Relaxed structures: Sn(100) on VN(110) (rock salt structure)

The metal film is strained to fit the substrate, and the learned potential PET-MAD placed it. DFT then relaxed the substrate's upper half and the film's two nearest planes, with the rest of the film rigid.

The substrate's slab alone (36 N and 36 V atoms), relaxed in r2SCAN+rVV10:
72
Lattice="5.788 0 0 0 12.2782 0 0 0 29.6462" pbc="T T F"
N 1.452 0.001 5.5
N 4.346 0.001 5.5
N 1.452 4.094 5.5
N 4.346 4.094 5.5
N 1.452 8.187 5.5
N 4.346 8.187 5.5
V 1.451 2.047 5.753
V 4.345 2.047 5.753
V 1.451 6.14 5.753
V 4.345 6.14 5.753
V 1.451 10.233 5.753
V 4.345 10.233 5.753
V 0.008 4.089 6.801
V 2.902 4.089 6.801
V 0.008 8.182 6.801
V 2.902 8.182 6.801
V 0.008 12.275 6.801
V 2.902 12.275 6.801
N 0.003 2.043 6.971
N 2.897 2.043 6.971
N 0.003 6.136 6.971
N 2.897 6.136 6.971
N 0.003 10.228 6.971
N 2.897 10.228 6.971
N 1.447 0 8.432
N 4.341 0 8.432
V 1.447 2.046 8.432
V 4.341 2.046 8.432
N 1.447 4.093 8.432
N 4.341 4.093 8.432
V 1.447 6.139 8.432
V 4.341 6.139 8.432
N 1.447 8.185 8.432
N 4.341 8.185 8.432
V 1.447 10.232 8.432
V 4.341 10.232 8.432
V 0.003 0.138 9.822
V 2.893 0.138 9.805
V 0.003 3.984 9.805
V 2.898 3.964 9.819
V 5.786 8.103 9.77
V 2.897 8.228 9.772
N 2.892 2.046 9.946
N 0.001 2.06 9.944
N 2.894 6.121 9.868
N 5.787 6.088 9.887
N 0 10.238 9.861
N 2.893 10.275 9.875
N 1.444 0.037 11.332
N 4.341 0.042 11.327
N 1.449 4.055 11.337
N 4.338 4.057 11.338
N 1.445 8.184 11.267
N 4.339 8.187 11.269
V 1.454 6.112 11.442
V 4.327 6.114 11.447
V 1.436 10.255 11.428
V 4.347 10.26 11.425
V 1.444 2.047 11.718
V 4.34 2.052 11.712
V 2.891 8.2 12.502
V 5.787 8.19 12.5
V 2.893 4.332 12.567
V 5.785 4.313 12.557
V 5.782 12.047 12.557
V 2.896 12.062 12.551
N 0 2.045 12.834
N 2.89 2.042 12.831
N 5.785 6.242 12.823
N 2.892 6.256 12.839
N 2.892 10.139 12.818
N 5.786 10.13 12.83

The strained film alone (32 Sn atoms), relaxed in r2SCAN+rVV10:
32
Lattice="5.788 0 0 0 12.2782 0 0 0 29.6462" pbc="T T F"
Sn 4.339 2.274 14.799
Sn 1.445 6.175 14.978
Sn 1.448 0.057 15.076
Sn 4.342 8.375 15.064
Sn 1.449 9.256 15.149
Sn 1.446 3.136 15.204
Sn 4.338 5.283 15.206
Sn 4.343 11.466 15.208
Sn 4.34 2.223 17.786
Sn 1.446 6.217 17.939
Sn 1.448 0.083 18.019
Sn 4.342 8.349 18.009
Sn 1.446 3.146 18.134
Sn 4.34 5.281 18.133
Sn 1.448 9.277 18.086
Sn 4.342 11.442 18.137
Sn 1.443 0.759 21.019
Sn 4.337 1.527 21.019
Sn 1.443 3.829 21.019
Sn 4.337 4.596 21.019
Sn 1.443 6.899 21.019
Sn 4.337 7.666 21.019
Sn 1.443 9.968 21.019
Sn 4.337 10.736 21.019
Sn 4.337 2.294 23.953
Sn 1.443 3.062 23.953
Sn 4.337 5.364 23.953
Sn 1.443 6.131 23.953
Sn 4.337 8.433 23.953
Sn 1.443 9.201 23.953
Sn 4.337 11.503 23.953
Sn 1.443 12.27 23.953

The substrate's slab alone (36 N and 36 V atoms), relaxed in r2SCAN+rVV10:
72
Lattice="5.788 0 0 0 12.2782 0 0 0 29.6462" pbc="T T F"
N 1.452 0.001 5.5
N 4.346 0.001 5.5
N 1.452 4.094 5.5
N 4.346 4.094 5.5
N 1.452 8.187 5.5
N 4.346 8.187 5.5
V 1.451 2.047 5.753
V 4.345 2.047 5.753
V 1.451 6.14 5.753
V 4.345 6.14 5.753
V 1.451 10.233 5.753
V 4.345 10.233 5.753
V 0.008 4.089 6.801
V 2.902 4.089 6.801
V 0.008 8.182 6.801
V 2.902 8.182 6.801
V 0.008 12.275 6.801
V 2.902 12.275 6.801
N 0.003 2.043 6.971
N 2.897 2.043 6.971
N 0.003 6.136 6.971
N 2.897 6.136 6.971
N 0.003 10.228 6.971
N 2.897 10.228 6.971
N 1.447 0 8.432
N 4.341 0 8.432
V 1.447 2.046 8.432
V 4.341 2.046 8.432
N 1.447 4.093 8.432
N 4.341 4.093 8.432
V 1.447 6.139 8.432
V 4.341 6.139 8.432
N 1.447 8.185 8.432
N 4.341 8.185 8.432
V 1.447 10.232 8.432
V 4.341 10.232 8.432
V 0.002 4.084 9.807
V 2.896 4.084 9.807
V 0.002 8.177 9.807
V 2.896 8.177 9.807
V 0.002 12.27 9.807
V 2.896 12.27 9.807
N 2.893 2.04 9.897
N 5.787 2.04 9.897
N 2.893 6.133 9.897
N 5.787 6.133 9.897
N 2.893 10.226 9.897
N 5.787 10.226 9.897
N 1.446 4.088 11.312
N 4.34 4.088 11.312
N 1.446 8.181 11.312
N 4.34 8.181 11.312
N 1.446 12.273 11.312
N 4.34 12.273 11.312
V 1.443 2.042 11.508
V 4.337 2.042 11.508
V 1.443 6.135 11.508
V 4.337 6.135 11.508
V 1.443 10.228 11.508
V 4.337 10.228 11.508
V 2.892 4.089 12.535
V 5.786 4.089 12.535
V 2.892 8.182 12.535
V 5.786 8.182 12.535
V 2.892 12.275 12.535
V 5.786 12.275 12.535
N 2.892 2.043 12.807
N 5.786 2.043 12.807
N 2.892 6.136 12.807
N 5.786 6.136 12.807
N 2.892 10.229 12.807
N 5.786 10.229 12.807

The strained film alone (32 Sn atoms), relaxed in r2SCAN+rVV10:
32
Lattice="5.788 0 0 0 12.2782 0 0 0 29.6462" pbc="T T F"
Sn 1.325 0.709 14.696
Sn 4.219 1.314 14.686
Sn 1.325 3.778 14.696
Sn 4.219 4.384 14.686
Sn 1.325 6.848 14.696
Sn 4.219 7.453 14.686
Sn 1.325 9.917 14.696
Sn 4.219 10.523 14.686
Sn 4.234 2.092 17.534
Sn 1.34 2.985 17.54
Sn 4.234 5.162 17.534
Sn 1.34 6.054 17.54
Sn 4.234 8.231 17.534
Sn 1.34 9.124 17.54
Sn 4.234 11.301 17.534
Sn 1.34 12.193 17.54
Sn 1.329 0.622 20.517
Sn 4.223 1.389 20.517
Sn 1.329 3.692 20.517
Sn 4.223 4.459 20.517
Sn 1.329 6.761 20.517
Sn 4.223 7.529 20.517
Sn 1.329 9.831 20.517
Sn 4.223 10.598 20.517
Sn 4.223 2.157 23.45
Sn 1.329 2.924 23.45
Sn 4.223 5.226 23.45
Sn 1.329 5.994 23.45
Sn 4.223 8.296 23.45
Sn 1.329 9.063 23.45
Sn 4.223 11.365 23.45
Sn 1.329 12.133 23.45
